Relaxed structures from a DFT study of these cases:
- Co on W's site in WSi2 (I4/mmm)
- Co on Si's site in WSi2 (I4/mmm)

They can include metastable forms and reference structures, such as a clean host or a free molecule. Learned potentials proposed many of the starting structures, and made any amorphous part.

A periodic cell (CoSi150W74, net moment 1.8 μB), relaxed in r2SCAN:
225
Lattice="-16.0581 0 0 0 16.0581 0 8.029 8.029 -11.7061" pbc="T T T"
Si -6.434 9.624 -10.434
Si -3.212 9.64 -10.415
Si 0 9.635 -10.418
Si 3.212 9.64 -10.415
Si 6.434 9.624 -10.434
Si -6.418 12.846 -10.415
Si -3.212 12.846 -10.419
Si 0 12.847 -10.418
Si 3.212 12.846 -10.419
Si 6.418 12.846 -10.415
Si -6.423 16.058 -10.418
Si -3.212 16.058 -10.418
Si 0 16.058 -10.417
Si 3.212 16.058 -10.418
Si 6.423 16.058 -10.418
Si -6.418 19.27 -10.415
Si -3.212 19.27 -10.419
Si 0 19.27 -10.418
Si 3.212 19.27 -10.419
Si 6.418 19.27 -10.415
Si -6.434 22.493 -10.434
Si -3.212 22.476 -10.415
Si 0 22.481 -10.418
Si 3.212 22.476 -10.415
Si 6.434 22.493 -10.434
Si -8.029 8.029 -9.091
Si -4.814 8.029 -9.098
Si -1.606 8.029 -9.092
Si 1.606 8.029 -9.092
Si 4.814 8.029 -9.098
Si -8.029 11.244 -9.098
Si -4.822 11.236 -9.096
Si -1.605 11.241 -9.093
Si 1.605 11.241 -9.093
Si 4.822 11.236 -9.096
Si -8.029 14.452 -9.092
Si -4.817 14.453 -9.093
Si -1.606 14.452 -9.092
Si 1.606 14.452 -9.092
Si 4.817 14.453 -9.093
Si -8.029 17.665 -9.092
Si -4.817 17.663 -9.093
Si -1.606 17.664 -9.092
Si 1.606 17.664 -9.092
Si 4.817 17.663 -9.093
Si -8.029 20.872 -9.098
Si -4.822 20.881 -9.096
Si -1.605 20.875 -9.093
Si 1.605 20.875 -9.093
Si 4.822 20.881 -9.096
W -9.629 6.429 -7.818
W -6.429 6.429 -7.818
W -3.213 6.423 -7.803
W 0 6.423 -7.805
W 3.213 6.423 -7.803
W -9.629 9.629 -7.818
W -6.429 9.629 -7.818
W -3.213 9.635 -7.803
W 0 9.635 -7.805
W 3.213 9.635 -7.803
W -9.635 12.845 -7.803
W -6.423 12.845 -7.803
W -3.213 12.845 -7.805
W 0 12.848 -7.802
W 3.213 12.845 -7.805
W -9.635 16.058 -7.805
W -6.423 16.058 -7.805
W -3.21 16.058 -7.802
W 0 16.058 -7.798
W 3.21 16.058 -7.802
W -9.635 19.271 -7.803
W -6.423 19.271 -7.803
W -3.213 19.271 -7.805
W 0 19.268 -7.802
W 3.213 19.271 -7.805
Si -11.24 4.818 -6.516
Si -8.029 4.815 -6.516
Si -4.818 4.818 -6.516
Si -1.607 4.817 -6.515
Si 1.607 4.817 -6.515
Si -11.243 8.029 -6.516
Si -8.029 8.029 -6.517
Si -4.815 8.029 -6.516
Si -1.606 8.029 -6.515
Si 1.606 8.029 -6.515
Si -11.24 11.24 -6.516
Si -8.029 11.243 -6.516
Si -4.818 11.24 -6.516
Si -1.607 11.241 -6.515
Si 1.607 11.241 -6.515
Si -11.241 14.452 -6.515
Si -8.029 14.452 -6.515
Si -4.817 14.452 -6.515
Si -1.606 14.452 -6.514
Si 1.606 14.452 -6.514
Si -11.241 17.665 -6.515
Si -8.029 17.664 -6.515
Si -4.817 17.665 -6.515
Si -1.606 17.665 -6.514
Si 1.606 17.665 -6.514
Si -9.636 6.423 -5.192
Si -6.423 6.423 -5.192
Si -3.212 6.423 -5.191
Si 0 6.423 -5.191
Si 3.212 6.423 -5.191
Si -9.636 9.636 -5.192
Si -6.423 9.636 -5.192
Si -3.212 9.636 -5.191
Si 0 9.635 -5.191
Si 3.212 9.636 -5.191
Si -9.636 12.846 -5.191
Si -6.423 12.846 -5.191
Si -3.211 12.847 -5.19
Si 0 12.844 -5.19
Si 3.211 12.847 -5.19
Si -9.635 16.058 -5.191
Si -6.423 16.058 -5.191
Si -3.214 16.058 -5.19
Si 0 16.058 -5.189
Si 3.214 16.058 -5.19
Si -9.636 19.27 -5.191
Si -6.423 19.27 -5.191
Si -3.211 19.269 -5.19
Si 0 19.272 -5.19
Si 3.211 19.269 -5.19
W -11.242 4.816 -3.901
W -8.029 4.819 -3.904
W -4.816 4.816 -3.901
W -1.606 4.816 -3.903
W 1.606 4.816 -3.903
W -11.239 8.029 -3.904
W -8.029 8.029 -3.908
W -4.819 8.029 -3.904
W -1.606 8.029 -3.902
W 1.606 8.029 -3.902
W -11.242 11.242 -3.901
W -8.029 11.239 -3.904
W -4.816 11.242 -3.901
W -1.606 11.242 -3.903
W 1.606 11.242 -3.903
W -11.242 14.452 -3.903
W -8.029 14.452 -3.902
W -4.816 14.452 -3.903
W -1.6 14.459 -3.888
W 1.6 14.459 -3.888
W -11.242 17.664 -3.903
W -8.029 17.664 -3.902
W -4.816 17.664 -3.903
W -1.6 17.658 -3.888
W 1.6 17.658 -3.888
Si -12.851 3.207 -2.61
Si -9.634 3.212 -2.613
Si -6.424 3.212 -2.613
Si -3.207 3.207 -2.61
Si 0 3.215 -2.608
Si -12.846 6.424 -2.613
Si -9.635 6.423 -2.614
Si -6.423 6.423 -2.614
Si -3.212 6.424 -2.613
Si 0 6.423 -2.614
Si -12.846 9.634 -2.613
Si -9.635 9.635 -2.614
Si -6.423 9.635 -2.614
Si -3.212 9.634 -2.613
Si 0 9.636 -2.614
Si -9.634 12.846 -2.613
Si -6.424 12.846 -2.613
Si 0 12.843 -2.608
Si -12.851 12.851 -2.61
Si -3.207 12.851 -2.61
Si -12.843 16.058 -2.608
Si -9.636 16.058 -2.614
Si -6.423 16.058 -2.614
Si -3.215 16.058 -2.608
Si 0 16.058 -2.615
Si -14.464 1.595 -1.272
Si -11.241 1.611 -1.291
Si -8.029 1.606 -1.288
Si -4.817 1.611 -1.291
Si -1.595 1.595 -1.272
Si -14.447 4.817 -1.291
Si -11.241 4.817 -1.287
Si -8.029 4.818 -1.289
Si -4.817 4.817 -1.287
Si -1.611 4.817 -1.291
Si -14.452 8.029 -1.288
Si -11.241 8.029 -1.289
Si -8.029 8.029 -1.289
Si -4.818 8.029 -1.289
Si -1.606 8.029 -1.288
Si -14.447 11.241 -1.291
Si -11.241 11.241 -1.287
Si -8.029 11.241 -1.289
Si -4.817 11.241 -1.287
Si -1.611 11.241 -1.291
Si -11.241 14.447 -1.291
Si -4.817 14.447 -1.291
Si -14.464 14.464 -1.272
Si -8.029 14.452 -1.288
Si -1.595 14.464 -1.272
W -12.856 0 0
W -9.645 0 0
W -6.413 0 0
W -3.202 0 0
Co 0 0 0
W -12.847 3.212 0
W -9.633 3.211 0
W -6.425 3.211 0
W -3.212 3.212 0
W 0 3.202 0
W -12.847 6.425 0
W -9.634 6.424 0
W -6.424 6.424 0
W -3.211 6.425 0
W 0 6.413 0
W -12.847 9.633 0
W -9.634 9.634 0
W -6.424 9.634 0
W -3.211 9.633 0
W 0 9.645 0
W -12.847 12.847 0
W -9.633 12.847 0
W -6.425 12.847 0
W -3.212 12.847 0
W 0 12.856 0

A periodic cell (CoSi149W75, net moment 2.4 μB), relaxed in r2SCAN:
225
Lattice="-16.0581 0 0 0 16.0581 0 8.029 8.029 -11.7061" pbc="T T T"
W -4.813 8.028 -11.705
W 1.601 8.028 -11.705
W -7.988 8.07 -11.673
W 4.776 8.07 -11.673
W 4.819 11.245 -11.705
W 8.028 11.245 -11.705
W 4.819 17.659 -11.705
W 8.028 17.659 -11.705
W -7.988 20.834 -11.673
W 4.776 20.834 -11.673
W -4.813 20.877 -11.705
W 1.601 20.877 -11.705
Si 6.423 22.481 -10.468
Si -6.421 9.637 -10.411
Si -3.214 9.633 -10.417
Si 0.002 9.633 -10.417
Si 3.21 9.637 -10.411
Si 6.423 9.634 -10.409
Si -6.425 12.844 -10.417
Si -3.212 12.846 -10.418
Si 0.001 12.846 -10.418
Si 3.213 12.844 -10.417
Si 6.423 12.844 -10.417
Si -6.425 16.06 -10.417
Si -3.212 16.059 -10.418
Si 0.001 16.059 -10.418
Si 3.213 16.06 -10.417
Si 6.423 16.061 -10.417
Si -6.421 19.268 -10.411
Si -3.214 19.271 -10.417
Si 0.002 19.271 -10.417
Si 3.21 19.268 -10.411
Si 6.423 19.27 -10.409
Si -6.424 22.481 -10.409
Si -3.214 22.481 -10.417
Si 0.003 22.481 -10.417
Si 3.212 22.481 -10.409
Si -8.031 8.027 -9.096
Si -4.818 8.03 -9.092
Si -1.606 8.029 -9.094
Si 1.606 8.03 -9.092
Si 4.82 8.027 -9.096
Si -8.028 11.24 -9.092
Si -4.817 11.241 -9.095
Si -1.606 11.24 -9.095
Si 1.605 11.241 -9.095
Si 4.817 11.24 -9.092
Si -8.029 14.452 -9.094
Si -4.818 14.452 -9.095
Si -1.606 14.452 -9.096
Si 1.606 14.452 -9.095
Si 4.818 14.452 -9.094
Si -8.028 17.664 -9.092
Si -4.817 17.663 -9.095
Si -1.606 17.665 -9.095
Si 1.605 17.663 -9.095
Si 4.817 17.664 -9.092
Si -8.031 20.878 -9.096
Si -4.818 20.875 -9.092
Si -1.606 20.876 -9.094
Si 1.606 20.875 -9.092
Si 4.82 20.878 -9.096
W -9.635 6.423 -7.809
W -6.42 6.423 -7.795
W -3.211 6.423 -7.803
W -0.001 6.423 -7.803
W 3.208 6.423 -7.795
W -9.635 9.638 -7.795
W -6.42 9.638 -7.798
W -3.211 9.634 -7.805
W -0.001 9.634 -7.805
W 3.208 9.638 -7.798
W -9.635 12.847 -7.803
W -6.424 12.848 -7.805
W -3.215 12.843 -7.813
W 0.004 12.843 -7.813
W 3.212 12.848 -7.805
W -9.635 16.057 -7.803
W -6.424 16.057 -7.805
W -3.215 16.062 -7.813
W 0.004 16.062 -7.813
W 3.212 16.057 -7.805
W -9.635 19.266 -7.795
W -6.42 19.266 -7.798
W -3.211 19.271 -7.805
W -0.001 19.271 -7.805
W 3.208 19.266 -7.798
Si -11.242 4.816 -6.515
Si -8.028 4.816 -6.515
Si -4.817 4.817 -6.512
Si -1.606 4.816 -6.513
Si 1.605 4.817 -6.512
Si -11.242 8.03 -6.515
Si -8.028 8.03 -6.515
Si -4.817 8.03 -6.512
Si -1.606 8.03 -6.513
Si 1.605 8.03 -6.512
Si -11.241 11.241 -6.512
Si -8.028 11.241 -6.512
Si -4.816 11.242 -6.513
Si -1.606 11.243 -6.515
Si 1.604 11.242 -6.513
Si -11.242 14.452 -6.513
Si -8.028 14.452 -6.513
Si -4.815 14.452 -6.515
Si -1.606 14.452 -6.523
Si 1.603 14.452 -6.515
Si -11.241 17.663 -6.512
Si -8.028 17.663 -6.512
Si -4.816 17.662 -6.513
Si -1.606 17.661 -6.515
Si 1.604 17.662 -6.513
Si -9.635 6.423 -5.194
Si -6.421 6.423 -5.19
Si -3.21 6.423 -5.191
Si -0.001 6.423 -5.191
Si 3.21 6.423 -5.19
Si -9.635 9.637 -5.19
Si -6.417 9.642 -5.189
Si -3.21 9.638 -5.19
Si -0.001 9.638 -5.19
Si 3.205 9.642 -5.189
Si -9.635 12.848 -5.191
Si -6.42 12.848 -5.19
Si -3.214 12.844 -5.191
Si 0.002 12.844 -5.191
Si 3.208 12.848 -5.19
Si -9.635 16.057 -5.191
Si -6.42 16.057 -5.19
Si -3.214 16.06 -5.191
Si 0.002 16.06 -5.191
Si 3.208 16.057 -5.19
Si -9.635 19.268 -5.19
Si -6.417 19.263 -5.189
Si -3.21 19.266 -5.19
Si -0.001 19.266 -5.19
Si 3.205 19.263 -5.189
W -1.606 14.452 -3.99
W -11.241 4.817 -3.902
W -8.029 4.817 -3.902
W -4.816 4.818 -3.901
W -1.606 4.819 -3.902
W 1.604 4.818 -3.901
W -11.241 8.029 -3.902
W -8.029 8.029 -3.902
W -4.816 8.028 -3.901
W -1.606 8.028 -3.902
W 1.604 8.028 -3.901
W -11.24 11.242 -3.901
W -8.03 11.242 -3.901
W -4.818 11.24 -3.906
W -1.606 11.233 -3.905
W 1.606 11.24 -3.906
W -11.239 14.452 -3.902
W -8.031 14.452 -3.902
W -4.825 14.452 -3.905
W 1.614 14.452 -3.905
W -11.24 17.662 -3.901
W -8.03 17.662 -3.901
W -4.818 17.664 -3.906
W -1.606 17.672 -3.905
W 1.606 17.664 -3.906
Si -12.849 3.209 -2.612
Si -9.635 3.209 -2.612
Si -6.42 3.209 -2.612
Si -3.208 3.2 -2.611
Si -0.003 3.2 -2.611
Si -12.849 6.423 -2.612
Si -9.635 6.423 -2.614
Si -6.421 6.423 -2.612
Si -3.21 6.423 -2.611
Si -0.002 6.423 -2.611
Si -12.849 9.638 -2.612
Si -9.635 9.637 -2.612
Si -6.42 9.638 -2.612
Si -3.208 9.647 -2.611
Si -0.003 9.647 -2.611
Si -12.858 12.85 -2.611
Si -9.635 12.848 -2.611
Si -6.412 12.85 -2.611
Si -3.139 12.919 -2.586
Si -0.072 12.919 -2.586
Si -3.139 15.986 -2.586
Si -0.072 15.986 -2.586
Si -12.858 16.055 -2.611
Si -9.635 16.056 -2.611
Si -6.412 16.055 -2.611
Si -14.46 1.598 -1.296
Si -11.244 1.602 -1.29
Si -8.026 1.602 -1.29
Si -4.81 1.598 -1.296
Si -1.606 1.566 -1.287
Si -14.456 4.815 -1.29
Si -11.242 4.816 -1.291
Si -8.028 4.816 -1.291
Si -4.814 4.815 -1.29
Si -1.606 4.811 -1.29
Si -14.456 8.032 -1.29
Si -11.242 8.03 -1.291
Si -8.028 8.03 -1.291
Si -4.814 8.032 -1.29
Si -1.606 8.035 -1.29
Si -14.46 11.248 -1.296
Si -11.244 11.244 -1.29
Si -8.026 11.244 -1.29
Si -4.81 11.248 -1.296
Si -1.606 11.281 -1.287
Si -14.492 14.452 -1.287
Si -11.247 14.452 -1.29
Si -8.023 14.452 -1.29
Si -4.777 14.452 -1.287
Co -1.606 14.452 -1.244
W -9.635 0 0
W -12.846 3.212 -0.001
W -9.635 3.211 -0.002
W -6.424 3.212 -0.001
W -12.847 6.423 -0.002
W -9.635 6.423 -0.004
W -6.422 6.423 -0.002
W -3.212 6.423 0
W 0 6.423 0
W -12.846 9.634 -0.001
W -9.635 9.636 -0.002
W -6.424 9.634 -0.001
W -9.635 12.846 0
